Relaxed point defects in Y2WO6 (P2/c)

Each is one defect in a periodic cell, named by the atoms that it adds and removes. Nearby atoms may have rearranged, and its site needn't be the most stable one. Unless it was free, the lattice is the bulk crystal's, which may come from another functional.

Y in place of one W atom (O48W7Y17, charge -2, atomic moments summing to 0.8 μB), loosely relaxed in r2SCAN:
72
Lattice="7.6214 -5.3386 0.0008 7.6214 5.3386 0.0008 -2.8371 0 11.0033" pbc="T T T"
O 6.428 -3.49 0.526
O 6.465 1.848 0.561
Y 5.138 -1.664 0.839
O 2.473 0.106 0.754
O 10.149 0.115 0.757
Y 5.142 3.674 0.862
O 10.699 -2.459 1.091
O 10.67 2.871 1.141
W 8.995 -1.304 1.226
O 7.23 -0.743 1.253
W 8.991 4.017 1.269
O 7.238 4.569 1.252
O 8.646 -2.751 2.402
O 4.823 -0.192 2.467
O 12.429 -0.194 2.545
O 8.6 2.584 2.518
Y 6.921 0.988 2.744
Y 3.129 1.257 2.693
Y 6.928 -4.327 2.76
Y 10.738 1.279 2.751
O 5.215 -2.722 2.95
O 1.442 -0.212 2.981
O 9.039 -0.17 2.961
O 5.303 2.621 2.982
W 4.885 -1.331 4.253
O 6.606 -0.719 4.257
O 3.196 2.859 4.261
W 4.839 4.005 4.274
O 3.164 -2.476 4.383
O 6.593 4.608 4.355
O 7.435 -3.378 4.628
Y 8.736 -1.657 4.611
O 3.82 0.124 4.672
Y 8.717 3.704 4.694
O 11.325 0.102 4.758
O 7.322 1.887 4.968
O 5.095 -1.92 6.009
O 4.998 3.421 6.024
O 1.478 -0.202 6.248
O 8.596 -0.106 6.258
Y 3.625 -3.656 6.371
Y 3.606 1.583 6.359
O 9.396 -2.645 6.562
Y 7.63 -4.01 6.65
O 5.76 0.731 6.73
W 7.506 1.317 6.733
O 9.181 2.431 6.674
O 5.552 -4.785 6.753
O 7.099 2.727 8.016
O 3.412 0.196 8.097
O 10.869 0.234 8.058
O 7.158 -2.461 8.206
Y 1.65 -1.234 8.223
Y 9.215 -1.292 8.263
Y 5.528 -0.986 8.291
Y 5.46 4.288 8.321
O 3.817 -2.595 8.475
O 7.594 0.25 8.495
O 3.83 2.714 8.527
O -0.123 0.047 8.593
W 3.368 -4.029 9.74
O 5.121 -4.591 9.775
O 5.198 0.753 9.828
W 3.428 1.303 9.78
O 1.733 -2.862 9.854
O 1.766 2.434 9.876
Y 7.253 -3.676 10.096
Y 7.28 1.675 10.153
O 2.298 -0.124 10.25
O 9.886 -0.122 10.276
O 5.873 -1.864 10.506
O 5.916 3.448 10.512

W in place of one O atom (O47W9Y16, charge +2), loosely relaxed in r2SCAN:
72
Lattice="7.6214 -5.3386 0.0008 7.6214 5.3386 0.0008 -2.8371 0 11.0033" pbc="T T T"
W 8.096 -4.295 0.473
O 6.538 1.853 0.531
O 6.326 -3.348 0.557
O 10.018 0.099 0.675
O 2.418 0.324 0.689
Y 5.07 -1.547 0.848
Y 5.177 3.707 0.892
O 7.262 -0.797 1.121
O 10.615 2.907 1.149
O 10.722 -2.406 1.189
W 9.006 -1.38 1.156
O 7.116 4.777 1.244
W 8.993 4.036 1.316
O 8.434 -3.048 2.171
O 4.813 -0.166 2.527
O 8.48 2.547 2.524
O 12.352 -0.203 2.574
Y 6.912 0.928 2.74
Y 10.638 1.252 2.747
Y 3.148 1.272 2.753
O 9.042 -0.373 2.934
Y 6.686 -4.344 2.996
O 5.151 -2.723 2.985
O 1.496 -0.296 2.971
O 5.24 2.586 2.998
W 4.821 -1.336 4.289
O 6.589 -0.81 4.279
W 4.781 3.973 4.271
O 6.551 4.538 4.33
O 3.137 -2.516 4.398
O 3.123 2.824 4.352
Y 8.733 -1.598 4.731
O 3.704 0.082 4.732
Y 8.673 3.62 4.655
O 11.277 0.062 4.763
O 7.409 -3.423 4.958
O 7.378 1.779 4.988
O 5.033 -1.898 6.043
O 5.001 3.43 6.039
O 1.094 -0.088 6.249
O 8.809 -0.076 6.306
Y 3.68 -3.702 6.358
Y 3.705 1.589 6.373
O 5.831 -4.556 6.67
W 7.587 -4.012 6.719
O 9.283 -2.867 6.667
O 5.83 0.689 6.738
O 9.231 2.479 6.677
W 7.566 1.293 6.769
O 7.241 -2.604 8.008
O 7.144 2.715 8.007
O 3.426 0.153 8.075
Y 5.563 4.311 8.146
Y 1.7 -1.24 8.229
Y 9.369 -1.211 8.231
O 11.209 0.166 8.192
Y 5.522 -1.047 8.256
O -0.062 0.164 8.434
O 3.827 -2.63 8.486
O 7.633 0.194 8.483
O 3.956 2.673 8.469
W 3.242 -3.979 9.731
O 5.233 0.674 9.793
W 3.524 1.34 9.76
O 1.686 -2.712 9.923
O 1.962 2.674 9.881
Y 0.112 1.645 10.027
Y 7.255 1.713 10.139
O 9.741 -0.007 10.241
O 2.146 0.096 10.22
O 5.944 -2.26 10.462
O 5.894 3.712 10.464

W in place of one O atom (O47W9Y16, charge +4), loosely relaxed in r2SCAN:
72
Lattice="7.6214 -5.3386 0.0008 7.6214 5.3386 0.0008 -2.8371 0 11.0033" pbc="T T T"
W 8.125 -4.356 0.531
O 9.99 0.088 0.547
O 6.561 1.864 0.54
O 6.316 -3.44 0.551
O 2.414 0.309 0.65
Y 5.109 -1.56 0.844
Y 5.202 3.726 0.909
W 9.064 -1.317 1.142
O 7.304 -0.817 1.089
O 10.621 2.884 1.104
O 10.731 -2.382 1.215
W 9.026 3.977 1.337
O 7.136 4.864 1.338
O 8.39 -3.231 2.073
O 4.816 -0.165 2.5
O 8.513 2.487 2.512
O 12.331 -0.197 2.58
Y 6.851 0.959 2.745
Y 3.168 1.269 2.761
Y 10.658 1.281 2.769
O 9.151 -0.557 2.877
O 1.575 -0.365 2.946
O 5.112 -2.713 2.962
O 5.232 2.587 2.993
Y 6.587 -4.321 3.115
O 6.6 -0.812 4.239
W 4.82 -1.321 4.29
W 4.749 3.961 4.282
O 6.53 4.523 4.34
O 3.137 -2.51 4.4
O 3.112 2.812 4.358
O 3.716 0.091 4.724
Y 8.669 3.636 4.676
Y 8.738 -1.589 4.802
O 11.256 0.065 4.758
O 7.402 -3.384 4.982
O 7.39 1.784 4.966
O 5.042 -1.888 6.032
O 4.975 3.434 6.041
O 1.086 -0.05 6.263
O 8.833 -0.032 6.315
Y 3.659 -3.69 6.351
Y 3.682 1.59 6.383
O 5.818 -4.537 6.657
W 7.567 -3.989 6.75
O 9.269 -2.84 6.687
O 5.829 0.707 6.709
O 9.221 2.518 6.675
W 7.565 1.316 6.752
O 7.131 2.741 7.991
O 7.237 -2.592 8.054
O 3.433 0.156 8.079
Y 5.54 4.319 8.107
Y 1.688 -1.199 8.22
Y 9.353 -1.191 8.24
Y 5.521 -1.007 8.197
O 11.195 0.194 8.198
O 3.837 -2.63 8.498
O -0.101 0.179 8.451
O 7.618 0.221 8.465
O 3.974 2.671 8.476
W 3.203 -3.952 9.707
O 5.244 0.661 9.79
W 3.548 1.349 9.767
O 1.693 -2.697 9.907
O 2.003 2.711 9.902
Y 0.209 1.641 10.044
Y 7.226 1.769 10.067
O 9.729 0.014 10.233
O 2.149 0.118 10.227
O 5.835 3.773 10.49
O 5.931 -2.538 10.597

W in place of one O atom (O47W9Y16, charge +6), loosely relaxed in r2SCAN:
72
Lattice="7.6214 -5.3386 0.0008 7.6214 5.3386 0.0008 -2.8371 0 11.0033" pbc="T T T"
O 6.448 -3.35 0.439
O 3.431 0.273 0.533
O 6.842 2.171 0.614
Y 12.542 -1.451 0.833
O 10.357 -0.055 0.793
Y 5.315 -1.535 1.036
O 10.3 2.835 1.032
O 6.983 4.779 0.988
O 10.601 -2.53 1.097
O 7.253 -0.59 1.103
W 8.98 -1.314 1.222
W 8.375 3.647 1.296
O 8.546 -2.704 2.425
O 1.35 -0.345 2.566
O 12.477 -0.073 2.554
Y 6.896 -4.308 2.66
O 4.845 -0.149 2.685
Y 3.081 1.222 2.683
Y 10.708 1.272 2.742
O 8.496 2.462 2.754
O 9.009 -0.186 2.865
Y 6.871 0.932 2.885
O 5.293 2.697 2.854
O 5.255 -2.682 2.953
W 4.942 4.048 4.138
O 6.684 4.653 4.224
O 3.221 -2.563 4.346
W 4.819 -1.356 4.33
O 3.257 2.787 4.26
O 6.584 -0.811 4.408
Y 1.185 -1.624 4.622
Y 8.884 -1.55 4.574
O 11.261 -0.015 4.681
O 7.457 -3.376 4.799
O 3.5 -0.036 4.753
O 7.306 1.891 4.999
O 5.14 3.455 5.911
O 4.946 -1.914 6.128
Y 3.798 1.696 6.125
O 8.879 -0.028 6.217
Y 11.299 1.507 6.287
O 1.018 -0.093 6.418
W 7.638 -3.902 6.489
O 9.351 -2.847 6.524
O 9.312 2.474 6.532
O 5.959 -4.566 6.697
O 5.796 0.688 6.748
W 7.577 1.251 6.67
O 7.297 -2.685 7.939
O 7.325 2.585 8.006
Y 5.614 4.259 7.96
Y 1.718 -1.413 8.121
Y 9.49 -1.262 8.13
O 11.295 0.077 8.093
Y 5.65 -1.081 8.2
O 7.648 -0.035 8.344
O 3.975 2.623 8.275
O 3.705 -2.671 8.676
O -0.043 -0.178 8.912
O 2.915 0.134 9.34
O 5.399 0.799 9.66
W 3.766 -4.121 9.8
W 3.796 1.616 9.811
O 1.996 2.651 9.921
O 5.483 -4.648 9.959
Y 7.483 -3.397 10.052
O 9.787 0.248 10.102
Y 7.59 1.24 10.064
O 1.284 -2.166 10.175
O 5.771 3.401 10.226
O 5.98 -1.784 10.402
W -0.208 -1.042 10.619

W in place of one O atom (O47W9Y16, charge +8), loosely relaxed in r2SCAN:
72
Lattice="7.6214 -5.3386 0.0008 7.6214 5.3386 0.0008 -2.8371 0 11.0033" pbc="T T T"
O 6.433 -3.411 0.423
O 3.353 0.246 0.507
O 6.872 2.248 0.582
Y 12.589 -1.519 0.817
O 10.334 -0.011 0.841
O 10.283 3.007 1.036
O 7.025 4.746 1.032
O 10.589 -2.503 1.092
Y 5.361 -1.593 1.118
O 7.227 -0.55 1.12
W 8.961 -1.277 1.256
W 8.38 3.588 1.366
O 8.53 -2.7 2.424
O 1.387 -0.426 2.516
O 12.484 -0.125 2.528
Y 6.87 -4.303 2.685
O 4.792 -0.183 2.685
Y 3.105 1.268 2.71
O 8.368 2.434 2.741
Y 10.753 1.219 2.777
O 8.976 -0.167 2.901
O 5.248 2.636 2.857
O 5.231 -2.734 2.995
Y 6.794 0.866 2.952
W 4.928 4.021 4.127
O 6.686 4.615 4.182
O 3.162 -2.562 4.323
O 3.238 2.799 4.287
W 4.746 -1.365 4.367
O 6.518 -0.838 4.441
Y 8.85 -1.554 4.591
O 11.275 -0.017 4.665
Y 8.759 3.692 4.67
O 7.431 -3.367 4.816
O 3.464 -0.015 4.761
O 7.288 1.877 5.031
O 5.144 3.448 5.9
O 4.839 -1.877 6.167
O 8.839 -0.047 6.241
Y 3.786 1.69 6.155
Y 11.307 1.472 6.289
O 0.981 -0.109 6.394
W 7.63 -3.891 6.499
O 9.344 -2.869 6.547
O 9.307 2.437 6.5
O 5.948 -4.562 6.704
W 7.575 1.255 6.711
O 5.788 0.736 6.802
O 7.264 -2.661 7.936
Y 5.608 4.273 7.901
Y 1.851 -1.424 7.991
Y 9.458 -1.285 8.139
O 11.27 0.051 8.07
O 7.382 2.62 8.083
Y 5.575 -1.02 8.241
O 4.01 2.698 8.317
O 7.625 -0.037 8.367
O 3.695 -2.712 8.644
O 0.073 -0.119 8.856
O 3.165 0.095 9.016
O 5.477 0.951 9.749
W 3.764 -4.15 9.764
W 3.808 1.618 9.768
O 5.492 -4.605 9.85
O 1.982 2.506 9.914
Y 7.398 -3.331 10.07
O 1.434 -2.13 10.123
O 9.798 0.161 10.106
Y 7.678 1.185 10.079
O 5.883 3.629 10.32
O 5.943 -1.709 10.427
W -0.006 -1.053 10.422

W in place of one O atom (O47W9Y16, charge +3, atomic moments summing to 0.9 μB), loosely relaxed in r2SCAN:
72
Lattice="7.6214 -5.3386 0.0008 7.6214 5.3386 0.0008 -2.8371 0 11.0033" pbc="T T T"
W 8.105 -4.365 0.457
O 6.32 -3.415 0.545
O 6.552 1.861 0.535
O 9.989 0.089 0.594
O 2.431 0.303 0.679
Y 5.095 -1.558 0.848
Y 5.197 3.721 0.899
O 7.285 -0.796 1.118
O 10.62 2.886 1.124
O 10.742 -2.382 1.201
W 9.037 -1.343 1.154
W 9.018 4.009 1.342
O 7.133 4.8 1.314
O 8.434 -3.16 2.08
O 4.81 -0.165 2.512
O 8.506 2.502 2.528
O 12.344 -0.194 2.576
Y 6.868 0.954 2.745
Y 3.147 1.281 2.748
Y 10.652 1.27 2.763
O 9.126 -0.502 2.903
Y 6.643 -4.324 3.046
O 5.131 -2.717 2.972
O 1.548 -0.339 2.968
O 5.238 2.59 2.998
W 4.82 -1.322 4.287
O 6.597 -0.807 4.252
W 4.767 3.974 4.276
O 6.542 4.541 4.334
O 3.138 -2.509 4.399
O 3.12 2.822 4.36
O 3.714 0.092 4.728
Y 8.666 3.624 4.669
Y 8.733 -1.599 4.777
O 11.266 0.069 4.76
O 7.402 -3.405 4.971
O 7.376 1.783 4.98
O 5.041 -1.887 6.036
O 4.992 3.44 6.04
Y 3.671 -3.69 6.349
O 1.087 -0.068 6.256
O 8.814 -0.053 6.311
Y 3.697 1.597 6.376
O 5.821 -4.542 6.67
W 7.574 -4.001 6.739
O 9.273 -2.854 6.677
O 5.826 0.698 6.726
O 9.224 2.5 6.677
W 7.561 1.307 6.764
O 7.238 -2.596 8.038
O 7.133 2.732 8.001
O 3.43 0.155 8.074
Y 5.546 4.321 8.134
Y 1.694 -1.213 8.224
Y 9.35 -1.204 8.235
Y 5.519 -1.025 8.226
O 11.19 0.181 8.186
O -0.079 0.176 8.444
O 3.827 -2.633 8.489
O 7.619 0.211 8.475
O 3.966 2.673 8.472
W 3.208 -3.97 9.705
O 5.238 0.666 9.791
W 3.536 1.344 9.764
O 1.686 -2.697 9.916
O 1.984 2.691 9.89
Y 0.164 1.641 10.051
Y 7.233 1.756 10.101
O 9.72 0.005 10.23
O 2.152 0.106 10.224
O 5.863 3.755 10.48
O 5.932 -2.414 10.555

W in place of one O atom (O47W9Y16, charge +1, atomic moments summing to 0.8 μB), loosely relaxed in r2SCAN:
72
Lattice="7.6214 -5.3386 0.0008 7.6214 5.3386 0.0008 -2.8371 0 11.0033" pbc="T T T"
W 8.073 -4.199 0.404
O 6.522 1.848 0.536
O 6.277 -3.349 0.604
O 10.023 0.064 0.69
O 2.404 0.322 0.651
Y 5.05 -1.546 0.835
Y 5.179 3.728 0.886
O 7.25 -0.822 1.141
O 10.731 -2.427 1.181
W 8.984 -1.425 1.205
O 10.632 2.905 1.169
O 7.125 4.817 1.241
W 8.976 4.038 1.256
O 8.481 -3.001 2.347
O 4.809 -0.163 2.528
O 8.463 2.569 2.502
O 12.354 -0.2 2.578
Y 6.916 0.934 2.735
Y 3.126 1.27 2.747
Y 10.636 1.253 2.738
O 1.504 -0.297 2.946
Y 6.701 -4.339 2.978
O 5.157 -2.719 3.005
O 9.025 -0.331 2.952
O 5.247 2.595 3.008
W 4.818 -1.328 4.285
O 6.584 -0.796 4.281
W 4.791 3.979 4.281
O 6.558 4.552 4.332
O 3.134 -2.511 4.393
O 3.134 2.828 4.359
Y 8.681 3.634 4.627
Y 8.718 -1.632 4.7
O 3.691 0.086 4.734
O 11.286 0.071 4.763
O 7.37 -3.431 4.982
O 7.371 1.802 4.978
O 5.031 -1.89 6.041
O 5.006 3.445 6.05
O 1.092 -0.094 6.242
O 8.775 -0.088 6.28
Y 3.685 -3.701 6.357
Y 3.707 1.602 6.371
O 5.827 -4.568 6.705
W 7.584 -4.023 6.73
O 9.279 -2.871 6.661
O 5.823 0.696 6.725
O 9.236 2.472 6.662
W 7.561 1.3 6.754
O 7.239 -2.608 8.009
O 7.145 2.712 7.997
O 3.427 0.155 8.067
O 11.171 0.163 8.136
Y 1.704 -1.256 8.224
Y 9.369 -1.197 8.225
Y 5.554 4.326 8.218
Y 5.527 -1.042 8.255
O -0.043 0.155 8.444
O 3.856 -2.625 8.478
O 7.624 0.183 8.468
O 3.96 2.673 8.465
W 3.307 -3.986 9.729
O 5.232 0.666 9.798
W 3.53 1.34 9.761
O 1.693 -2.708 9.901
O 1.969 2.678 9.871
Y 0.115 1.658 10.028
O 9.767 -0.014 10.245
O 2.156 0.096 10.214
Y 7.305 1.66 10.16
O 5.934 -2.247 10.451
O 5.913 3.535 10.469

W in place of one O atom (O47W9Y16, charge +5, atomic moments summing to 0.9 μB), loosely relaxed in r2SCAN:
72
Lattice="7.6214 -5.3386 0.0008 7.6214 5.3386 0.0008 -2.8371 0 11.0033" pbc="T T T"
W 8.029 -4.06 0.443
O 2.078 0.339 0.543
O 6.529 1.847 0.547
O 6.229 -3.398 0.586
O 10.052 0.171 0.701
Y 5.164 -1.477 0.832
Y 5.24 3.739 0.878
O 7.342 -0.765 1.119
O 7.295 4.913 1.148
O 10.725 -2.363 1.188
O 3.067 -2.316 1.209
W 9.099 -1.249 1.286
W 9.026 3.802 1.335
O 8.405 -3.029 2.179
O 8.46 2.459 2.416
O 4.787 -0.15 2.503
O 12.436 -0.198 2.554
Y 6.799 0.931 2.787
Y 10.787 1.247 2.788
Y 3.13 1.283 2.771
O 1.581 -0.411 2.879
O 5.158 -2.723 2.992
O 9.146 -0.433 2.972
O 5.228 2.584 2.978
Y 6.678 -4.339 3.093
W 4.804 -1.345 4.304
O 6.574 -0.807 4.262
W 4.807 3.941 4.289
O 6.586 4.499 4.329
O 3.128 -2.543 4.381
O 3.119 2.82 4.356
O 3.655 0.054 4.718
O 11.344 0.064 4.73
Y 8.719 3.673 4.719
Y 8.711 -1.631 4.803
O 7.413 1.813 4.933
O 7.372 -3.413 5.001
O 5.016 -1.915 6.036
O 5.004 3.401 6.037
O 1.091 -0.05 6.28
O 8.859 -0.025 6.282
Y 11.265 1.612 6.347
Y 3.664 1.571 6.376
O 5.801 -4.579 6.678
O 9.249 -2.849 6.686
O 5.827 0.694 6.659
W 7.561 1.303 6.707
O 9.229 2.516 6.671
W 7.539 -4.013 6.762
O 7.141 2.694 7.974
O 7.215 -2.626 8.069
O 3.426 0.153 8.099
Y 5.555 4.265 8.119
Y 1.68 -1.207 8.226
Y 9.349 -1.203 8.221
Y 5.509 -1.009 8.188
O 11.19 0.177 8.222
O 7.589 0.16 8.412
O 3.8 -2.627 8.49
O -0.116 0.147 8.463
O 3.984 2.655 8.473
W 3.157 -3.947 9.671
O 5.245 0.625 9.812
W 3.564 1.346 9.767
O 1.673 -2.66 9.936
O 2.007 2.722 9.89
Y 0.215 1.643 10.01
Y 7.298 1.641 10.033
O 9.649 0.048 10.235
O 2.108 0.146 10.235
O 5.893 3.445 10.54
O 5.909 -2.411 10.613

W in place of one O atom (O47W9Y16, charge +7, atomic moments summing to 0.9 μB), loosely relaxed in r2SCAN:
72
Lattice="7.6214 -5.3386 0.0008 7.6214 5.3386 0.0008 -2.8371 0 11.0033" pbc="T T T"
O 6.449 -3.361 0.433
O 3.395 0.271 0.532
O 6.857 2.193 0.622
Y 12.532 -1.44 0.823
O 10.367 -0.042 0.805
Y 5.327 -1.536 1.041
O 6.99 4.76 1.003
O 10.598 -2.521 1.099
O 7.25 -0.574 1.109
O 10.284 2.913 1.051
W 8.975 -1.298 1.234
W 8.367 3.619 1.322
O 8.543 -2.696 2.425
O 1.36 -0.375 2.529
O 12.493 -0.075 2.549
Y 6.887 -4.289 2.667
O 4.832 -0.154 2.679
Y 3.095 1.241 2.693
Y 10.737 1.255 2.751
O 8.431 2.468 2.751
O 5.279 2.688 2.849
O 9.004 -0.167 2.871
Y 6.838 0.903 2.908
O 5.245 -2.689 2.953
W 4.946 4.042 4.132
O 6.694 4.643 4.208
O 3.198 -2.569 4.335
W 4.796 -1.364 4.334
O 3.254 2.792 4.267
O 6.562 -0.819 4.415
Y 8.878 -1.546 4.573
Y 1.184 -1.621 4.655
O 3.483 -0.039 4.749
O 11.269 -0.019 4.673
O 7.451 -3.374 4.802
O 7.308 1.893 5.003
O 5.145 3.444 5.902
O 4.919 -1.914 6.13
Y 3.79 1.69 6.126
O 8.875 -0.028 6.219
Y 11.306 1.488 6.286
O 1.033 -0.091 6.42
W 7.643 -3.902 6.488
O 9.347 -2.845 6.524
O 9.32 2.464 6.522
O 5.97 -4.582 6.702
W 7.577 1.25 6.673
O 5.798 0.693 6.751
O 7.292 -2.685 7.937
Y 5.598 4.239 7.927
O 7.341 2.592 8.019
Y 1.767 -1.43 8.087
Y 9.489 -1.264 8.131
O 11.302 0.064 8.091
Y 5.649 -1.075 8.198
O 7.644 -0.04 8.347
O 3.968 2.616 8.286
O 3.713 -2.682 8.672
O -0.007 -0.175 8.891
O 2.92 0.109 9.358
O 5.4 0.828 9.67
W 3.78 -4.13 9.792
W 3.779 1.611 9.822
O 1.986 2.641 9.927
O 5.501 -4.654 9.952
Y 7.462 -3.368 10.064
O 9.789 0.248 10.099
Y 7.597 1.219 10.057
O 1.305 -2.155 10.154
O 5.8 3.446 10.263
O 5.978 -1.756 10.409
W -0.151 -1.048 10.541

W in place of one Y atom (O48W9Y15, charge +3), loosely relaxed in r2SCAN:
72
Lattice="7.6214 -5.3386 0.0008 7.6214 5.3386 0.0008 -2.8371 0 11.0033" pbc="T T T"
O 2.362 0.419 0.429
O 6.528 -3.519 0.512
O 6.359 1.892 0.475
O 10.159 0.072 0.749
Y 5.187 -1.699 0.859
Y 12.694 -1.604 0.872
O 10.635 -2.502 1.09
O 7.335 -0.8 1.085
O 10.661 2.993 1.137
O 7.212 4.581 1.209
W 8.933 3.985 1.252
W 9.046 -1.314 1.351
O 8.517 2.568 2.403
O 4.824 -0.186 2.48
O 12.446 -0.176 2.524
O 8.617 -2.732 2.571
Y 6.903 -4.352 2.731
Y 3.168 1.314 2.748
Y 10.785 1.299 2.733
O 1.534 -0.232 2.823
Y 6.853 0.973 2.763
O 5.254 -2.746 2.975
O 9.068 -0.219 2.957
O 5.247 2.615 2.993
O 3.156 -2.471 4.338
W 4.834 -1.323 4.257
O 6.597 -0.764 4.25
W 4.869 4.029 4.296
O 6.631 4.593 4.261
O 3.181 2.867 4.381
Y 8.722 -1.635 4.689
O 3.703 0.101 4.724
O 11.36 0.113 4.724
Y 8.715 3.684 4.665
O 7.359 -3.46 4.979
O 7.397 1.858 4.952
O 5.063 -1.889 6.006
O 5.054 3.49 6.058
O 8.714 -0.085 6.308
Y 3.675 -3.696 6.365
O 0.918 -0.157 6.401
Y 3.7 1.666 6.359
O 9.231 2.512 6.634
W 7.529 -3.994 6.716
O 9.193 -2.857 6.679
O 5.813 0.787 6.711
W 7.567 1.344 6.745
O 5.817 -4.604 6.774
O 3.388 0.181 7.988
O 7.167 2.761 8.037
O 7.085 -2.674 8.128
O 11.031 0.171 8.055
Y 5.488 -1.005 8.194
Y 1.694 -1.277 8.309
Y 9.253 -1.258 8.284
Y 5.476 4.359 8.304
O 3.793 -2.587 8.481
O 7.572 0.202 8.479
O 3.677 2.726 8.63
O -0.035 0.34 8.744
O 5.281 -4.446 9.684
W 3.438 -4.016 9.745
O 5.198 0.651 9.812
W 3.499 1.222 9.773
O 1.777 -2.919 9.892
O 1.344 2.31 9.899
W 7.21 -3.638 10.11
Y 7.301 1.664 10.141
O 2.363 -0.177 10.238
O 9.96 -0.145 10.226
O 6.113 -2.113 10.411
O 5.945 3.498 10.462

W in place of one Y atom (O48W9Y15, charge +2, atomic moments summing to 1 μB), loosely relaxed in r2SCAN:
72
Lattice="7.6214 -5.3386 0.0008 7.6214 5.3386 0.0008 -2.8371 0 11.0033" pbc="T T T"
O 6.51 -3.519 0.526
O 2.324 0.338 0.542
O 6.397 1.858 0.501
O 10.153 0.073 0.745
Y 5.172 -1.707 0.863
Y 5.085 3.688 0.857
O 10.623 -2.537 1.039
O 7.324 -0.817 1.081
O 10.656 2.964 1.125
W 8.967 4.048 1.218
O 7.207 4.56 1.234
W 9.039 -1.331 1.312
O 4.826 -0.196 2.48
O 12.42 -0.196 2.517
O 8.556 2.604 2.455
O 8.615 -2.733 2.56
Y 6.913 -4.368 2.723
Y 6.891 0.997 2.738
Y 3.149 1.285 2.721
Y 10.758 1.305 2.733
O 1.482 -0.205 2.896
O 9.057 -0.218 2.939
O 5.256 -2.749 2.982
O 5.25 2.607 2.985
O 6.608 -0.754 4.24
W 4.85 -1.316 4.255
W 4.852 4.032 4.273
O 6.613 4.597 4.266
O 3.169 -2.464 4.351
O 3.181 2.865 4.355
Y 8.707 3.678 4.639
Y 8.731 -1.629 4.673
O 3.72 0.11 4.72
O 11.342 0.119 4.725
O 7.352 -3.443 4.985
O 7.388 1.853 4.963
O 5.076 -1.874 6.012
O 5.042 3.503 6.047
O 8.702 -0.097 6.306
Y 3.691 -3.681 6.367
O 0.907 -0.154 6.406
Y 3.714 1.672 6.353
O 9.222 -2.859 6.648
O 9.237 2.5 6.64
W 7.542 -3.975 6.717
O 5.814 0.787 6.73
O 5.823 -4.583 6.794
W 7.573 1.339 6.751
O 3.361 0.193 7.988
O 7.166 2.769 8.036
O 7.145 -2.642 8.112
O 11.036 0.183 8.055
Y 5.488 -0.993 8.229
Y 1.682 -1.287 8.31
Y 9.257 -1.288 8.296
Y 5.47 4.364 8.297
O 3.798 -2.581 8.489
O 7.584 0.208 8.488
O 3.71 2.743 8.593
O -0.036 0.336 8.772
O 5.273 -4.462 9.74
W 3.439 -4.025 9.752
O 5.157 0.695 9.792
W 3.423 1.251 9.766
O 1.767 -2.94 9.888
O 1.474 2.304 9.867
W 7.195 -3.643 10.099
Y 7.263 1.658 10.145
O 2.353 -0.197 10.24
O 9.982 -0.168 10.232
O 6.119 -2.053 10.388
O 5.931 3.504 10.459
